Relaxed structures from a DFT study of the Σ27 (115)[1-10] symmetric tilt grain boundary in fcc Ir

They can include metastable forms and reference structures, such as a clean host or a free molecule. Learned potentials proposed many of the starting structures, and made any amorphous part.

One form of the boundary (Ir64), relaxed in r2SCAN:
64
Lattice="5.4376 0 0 1.3594 7.0637 0 0 0 24.3624" pbc="T T T"
Ir 1.353 5.745 0.361
Ir 4.082 5.739 0.363
Ir 2.725 1.319 1.15
Ir 5.434 1.325 1.147
Ir 2.712 3.921 1.868
Ir 5.449 3.921 1.879
Ir 2.719 6.531 2.556
Ir 5.438 6.529 2.576
Ir 1.351 2.095 3.367
Ir 4.088 2.084 3.38
Ir 1.366 4.745 4.099
Ir 4.07 4.728 4.092
Ir 2.71 0.199 4.779
Ir 5.439 0.198 4.784
Ir 2.722 2.939 5.512
Ir 5.439 3.055 5.572
Ir 2.718 5.455 6.361
Ir 1.36 1.05 6.846
Ir 4.079 1.05 6.845
Ir 5.437 5.455 7.33
Ir 2.72 3.055 8.12
Ir 5.44 2.939 8.179
Ir 2.721 0.198 8.907
Ir 5.429 0.199 8.912
Ir 1.352 4.728 9.599
Ir 4.085 4.745 9.593
Ir 1.369 2.084 10.311
Ir 4.07 2.095 10.324
Ir 2.719 6.529 11.115
Ir 5.438 6.531 11.135
Ir 2.731 3.921 11.812
Ir 5.431 3.921 11.823
Ir 2.715 1.325 12.544
Ir 5.444 1.319 12.542
Ir 1.363 5.739 13.328
Ir 4.072 5.745 13.331
Ir 4.085 3.143 14.05
Ir 1.348 3.143 14.061
Ir 4.078 0.533 14.737
Ir 1.359 0.535 14.757
Ir 5.446 4.968 15.549
Ir 2.709 4.979 15.562
Ir 2.727 2.336 16.273
Ir 5.431 2.318 16.28
Ir 1.358 6.866 16.965
Ir 4.087 6.865 16.96
Ir 4.075 4.124 17.693
Ir 1.358 4.009 17.753
Ir 4.079 1.608 18.542
Ir 2.719 6.014 19.026
Ir 5.437 6.014 19.027
Ir 1.36 1.608 19.512
Ir 4.077 4.009 20.301
Ir 1.357 4.124 20.361
Ir 1.368 6.865 21.094
Ir 4.076 6.866 21.088
Ir 2.712 2.318 21.774
Ir 5.445 2.336 21.78
Ir 2.727 4.968 22.505
Ir 5.428 4.979 22.492
Ir 1.359 0.533 23.316
Ir 4.078 0.535 23.297
Ir 1.366 3.143 24.004
Ir 4.066 3.143 23.993

One form of the boundary (Ir32), relaxed in r2SCAN:
{"group": "Cmc2_1", "cell": {"a": 2.719, "b": 14.127, "c": 24.188}, "sites": [["Ir", "4a", 0, 0.0291, 0.6363], ["Ir", "4a", 0, 0.0429, 0.9854], ["Ir", "4a", 0, 0.085, 0.3151], ["Ir", "4a", 0, 0.1038, 0.7982], ["Ir", "4a", 0, 0.1376, 0.4484], ["Ir", "4a", 0, 0.1556, 0.1678], ["Ir", "4a", 0, 0.2126, 0.6085], ["Ir", "4a", 0, 0.2339, 0.0168], ["Ir", "4a", 0, 0.2699, 0.8608], ["Ir", "4a", 0, 0.2848, 0.7561], ["Ir", "4a", 0, 0.3265, 0.4306], ["Ir", "4a", 0, 0.3443, 0.2011], ["Ir", "4a", 0, 0.3981, 0.5763], ["Ir", "4a", 0, 0.4145, 0.0444], ["Ir", "4a", 0, 0.4758, 0.7285], ["Ir", "4a", 0, 0.4938, 0.3902]]}

One form of the boundary (Ir96), relaxed in r2SCAN:
96
Lattice="8.1564 0 0 -1.3594 7.0637 0 0 0 24.3784" pbc="T T T"
Ir 1.361 5.738 0.295
Ir 4.08 5.745 0.305
Ir 6.794 5.744 0.302
Ir 0.003 1.32 1.09
Ir 2.717 1.319 1.087
Ir 5.436 1.326 1.098
Ir -0.003 3.919 1.805
Ir 2.719 3.911 1.808
Ir 5.441 3.92 1.806
Ir 0 6.531 2.512
Ir 2.717 6.525 2.513
Ir 5.439 6.527 2.513
Ir 1.357 2.107 3.325
Ir 4.083 2.094 3.316
Ir 6.793 2.097 3.317
Ir 4.078 4.749 4.028
Ir 6.802 4.759 4.031
Ir 1.355 4.757 4.055
Ir -0.009 0.198 4.724
Ir 2.716 0.209 4.693
Ir 5.449 0.184 4.715
Ir 0.004 3.004 5.487
Ir 2.716 3.022 5.483
Ir 5.436 3.023 5.493
Ir 6.783 0.943 6.791
Ir 1.383 0.985 6.791
Ir 4.07 0.964 6.791
Ir 6.827 5.044 6.791
Ir 4.063 5.082 6.791
Ir 1.352 5.569 6.791
Ir 0.004 3.004 8.095
Ir 2.716 3.022 8.098
Ir 5.436 3.023 8.089
Ir -0.009 0.198 8.858
Ir 2.716 0.209 8.889
Ir 5.449 0.184 8.866
Ir 1.355 4.757 9.526
Ir 4.078 4.749 9.554
Ir 6.802 4.759 9.551
Ir 1.357 2.107 10.257
Ir 4.083 2.094 10.265
Ir 6.793 2.097 10.265
Ir 0 6.531 11.07
Ir 2.717 6.525 11.069
Ir 5.439 6.527 11.069
Ir -0.003 3.919 11.776
Ir 2.719 3.911 11.774
Ir 5.441 3.92 11.776
Ir 0.003 1.32 12.491
Ir 2.717 1.319 12.494
Ir 5.436 1.326 12.484
Ir 1.361 5.738 13.287
Ir 4.08 5.745 13.277
Ir 6.794 5.744 13.28
Ir 1.356 3.144 13.995
Ir 6.8 3.145 13.994
Ir 4.078 3.152 13.997
Ir 1.358 0.536 14.702
Ir 4.08 0.539 14.702
Ir 6.797 0.533 14.701
Ir 0.004 4.967 15.506
Ir 2.714 4.969 15.505
Ir 5.44 4.957 15.514
Ir -0.005 2.304 16.22
Ir 2.719 2.315 16.217
Ir 5.442 2.306 16.244
Ir 1.349 6.88 16.905
Ir 4.081 6.855 16.882
Ir 6.806 6.866 16.913
Ir 1.361 4.04 17.682
Ir 4.081 4.042 17.672
Ir 6.793 4.059 17.676
Ir 5.445 1.494 18.98
Ir -0.03 2.02 18.98
Ir 2.734 1.982 18.98
Ir 0.014 6.12 18.98
Ir 2.727 6.099 18.98
Ir 5.414 6.079 18.98
Ir 1.361 4.04 20.278
Ir 4.081 4.042 20.288
Ir 6.793 4.059 20.284
Ir 6.806 6.866 21.047
Ir 1.349 6.88 21.055
Ir 4.081 6.855 21.078
Ir -0.005 2.304 21.74
Ir 2.719 2.315 21.743
Ir 5.442 2.306 21.716
Ir 5.44 4.957 22.446
Ir 0.004 4.967 22.454
Ir 2.714 4.969 22.455
Ir 1.358 0.536 23.258
Ir 4.08 0.539 23.258
Ir 6.797 0.533 23.259
Ir 1.356 3.144 23.965
Ir 6.8 3.145 23.966
Ir 4.078 3.152 23.963

One form of the boundary (Ir32), relaxed in r2SCAN:
{"group": "Cmcm", "cell": {"a": 2.719, "b": 14.127, "c": 24.36}, "sites": [["Ir", "4c", 0, 0.0684, 0.75], ["Ir", "4c", 0, 0.3683, 0.75], ["Ir", "8f", 0, 0.0377, 0.0745], ["Ir", "8f", 0, 0.1484, 0.6081], ["Ir", "8f", 0, 0.2229, 0.0455], ["Ir", "8f", 0, 0.2844, 0.1968], ["Ir", "8f", 0, 0.3365, 0.6365], ["Ir", "8f", 0, 0.4063, 0.0163], ["Ir", "8f", 0, 0.4869, 0.1651]]}

One form of the boundary (Ir36), relaxed in r2SCAN:
{"group": "Cmc2_1", "cell": {"a": 2.719, "b": 14.127, "c": 27.335}, "sites": [["Ir", "4a", 0, 0.0086, 0.4617], ["Ir", "4a", 0, 0.0322, 0.2624], ["Ir", "4a", 0, 0.0809, 0.5992], ["Ir", "4a", 0, 0.103, 0.1237], ["Ir", "4a", 0, 0.1548, 0.7342], ["Ir", "4a", 0, 0.179, 0.9898], ["Ir", "4a", 0, 0.1886, 0.4357], ["Ir", "4a", 0, 0.2125, 0.2828], ["Ir", "4a", 0, 0.2475, 0.86], ["Ir", "4a", 0, 0.2668, 0.5712], ["Ir", "4a", 0, 0.2893, 0.1524], ["Ir", "4a", 0, 0.3434, 0.7044], ["Ir", "4a", 0, 0.3628, 0.0179], ["Ir", "4a", 0, 0.3804, 0.4105], ["Ir", "4a", 0, 0.4075, 0.3151], ["Ir", "4a", 0, 0.44, 0.8795], ["Ir", "4a", 0, 0.4528, 0.5426], ["Ir", "4a", 0, 0.4737, 0.1806]]}

The cleaved cell (Ir64), relaxed in r2SCAN:
64
Lattice="5.4376 0 0 1.3594 7.0637 0 0 0 37.3624" pbc="T T F"
Ir 1.363 1.057 7.217
Ir 4.081 1.056 7.216
Ir 2.723 5.523 7.893
Ir 5.44 5.521 7.895
Ir 2.721 2.921 8.44
Ir 5.443 2.919 8.442
Ir 2.722 0.241 9.303
Ir 5.441 0.242 9.301
Ir 1.364 4.674 10.003
Ir 4.08 4.675 10
Ir 1.363 2.11 10.717
Ir 4.082 2.107 10.719
Ir 2.722 6.544 11.494
Ir 5.44 6.543 11.494
Ir 2.728 3.93 12.236
Ir 5.436 3.932 12.231
Ir 2.72 1.331 12.924
Ir 5.444 1.326 12.927
Ir 1.365 5.749 13.713
Ir 4.078 5.754 13.716
Ir 1.356 3.144 14.474
Ir 4.085 3.145 14.46
Ir 1.362 0.538 15.146
Ir 4.081 0.535 15.125
Ir 2.713 4.987 15.95
Ir 5.447 4.974 15.936
Ir 2.73 2.333 16.678
Ir 5.435 2.316 16.677
Ir 1.359 6.866 17.356
Ir 4.089 6.869 17.352
Ir 1.362 4.021 18.143
Ir 4.079 4.127 18.084
Ir 4.076 1.61 18.94
Ir 2.72 6.016 19.414
Ir 5.441 6.014 19.414
Ir 1.357 1.614 19.897
Ir 4.079 4.011 20.689
Ir 1.359 4.125 20.748
Ir 1.37 6.875 21.477
Ir 4.078 6.872 21.472
Ir 2.714 2.329 22.166
Ir 5.448 2.347 22.169
Ir 2.726 4.977 22.895
Ir 5.432 4.992 22.882
Ir 1.361 0.537 23.69
Ir 4.079 0.541 23.671
Ir 1.363 3.157 24.398
Ir 4.075 3.156 24.382
Ir 1.358 5.765 25.127
Ir 4.083 5.761 25.129
Ir 2.724 1.324 25.881
Ir 5.438 1.323 25.882
Ir 2.718 3.938 26.617
Ir 5.443 3.935 26.612
Ir 2.722 6.505 27.356
Ir 5.438 6.507 27.357
Ir 1.361 2.081 28.065
Ir 4.081 2.088 28.064
Ir 1.361 4.751 28.901
Ir 4.08 4.754 28.905
Ir 2.722 0.295 29.465
Ir 5.438 0.289 29.462
Ir 2.721 2.896 30.146
Ir 5.439 2.897 30.146

The cleaved cell (Ir64), relaxed in r2SCAN:
64
Lattice="5.4376 0 0 1.3594 7.0637 0 0 0 37.3624" pbc="T T F"
Ir 1.365 5.931 7.24
Ir 4.082 5.941 7.245
Ir 2.724 3.594 7.583
Ir 5.441 3.596 7.584
Ir 1.364 1.179 8.347
Ir 4.082 1.174 8.354
Ir 2.723 5.544 9.362
Ir 5.442 5.544 9.36
Ir 2.721 2.867 10.002
Ir 5.443 2.866 10.003
Ir 2.722 0.304 10.7
Ir 5.442 0.302 10.702
Ir 1.364 4.711 11.503
Ir 4.081 4.713 11.501
Ir 1.364 2.131 12.197
Ir 4.081 2.129 12.194
Ir 2.722 6.573 12.932
Ir 5.441 6.571 12.931
Ir 2.727 3.94 13.737
Ir 5.436 3.941 13.734
Ir 2.721 1.336 14.415
Ir 5.444 1.335 14.417
Ir 1.365 5.776 15.166
Ir 4.078 5.781 15.166
Ir 4.084 3.159 15.939
Ir 1.356 3.161 15.953
Ir 1.362 0.555 16.625
Ir 4.081 0.552 16.606
Ir 2.715 5.01 17.414
Ir 5.444 4.997 17.402
Ir 5.436 2.341 18.157
Ir 2.729 2.36 18.156
Ir 1.358 6.882 18.824
Ir 4.091 6.887 18.821
Ir 1.362 4.051 19.617
Ir 4.079 4.151 19.559
Ir 4.074 1.629 20.416
Ir 2.72 6.041 20.884
Ir 5.44 6.04 20.889
Ir 1.354 1.633 21.365
Ir 4.078 4.077 22.184
Ir 1.36 4.162 22.238
Ir 4.075 6.881 22.948
Ir 1.372 6.889 22.951
Ir 2.718 2.34 23.608
Ir 5.442 2.359 23.608
Ir 2.723 5.01 24.399
Ir 5.434 5.024 24.387
Ir 1.36 0.565 25.174
Ir 4.08 0.568 25.153
Ir 1.363 3.167 25.829
Ir 4.075 3.167 25.819
Ir 1.358 5.793 26.628
Ir 4.082 5.786 26.623
Ir 2.726 1.296 27.37
Ir 5.436 1.299 27.376
Ir 2.72 3.918 28.028
Ir 5.438 3.918 28.024
Ir 2.725 6.604 28.909
Ir 5.434 6.603 28.909
Ir 1.363 2.142 29.465
Ir 4.08 2.156 29.469
Ir 1.361 4.734 30.113
Ir 4.08 4.741 30.122
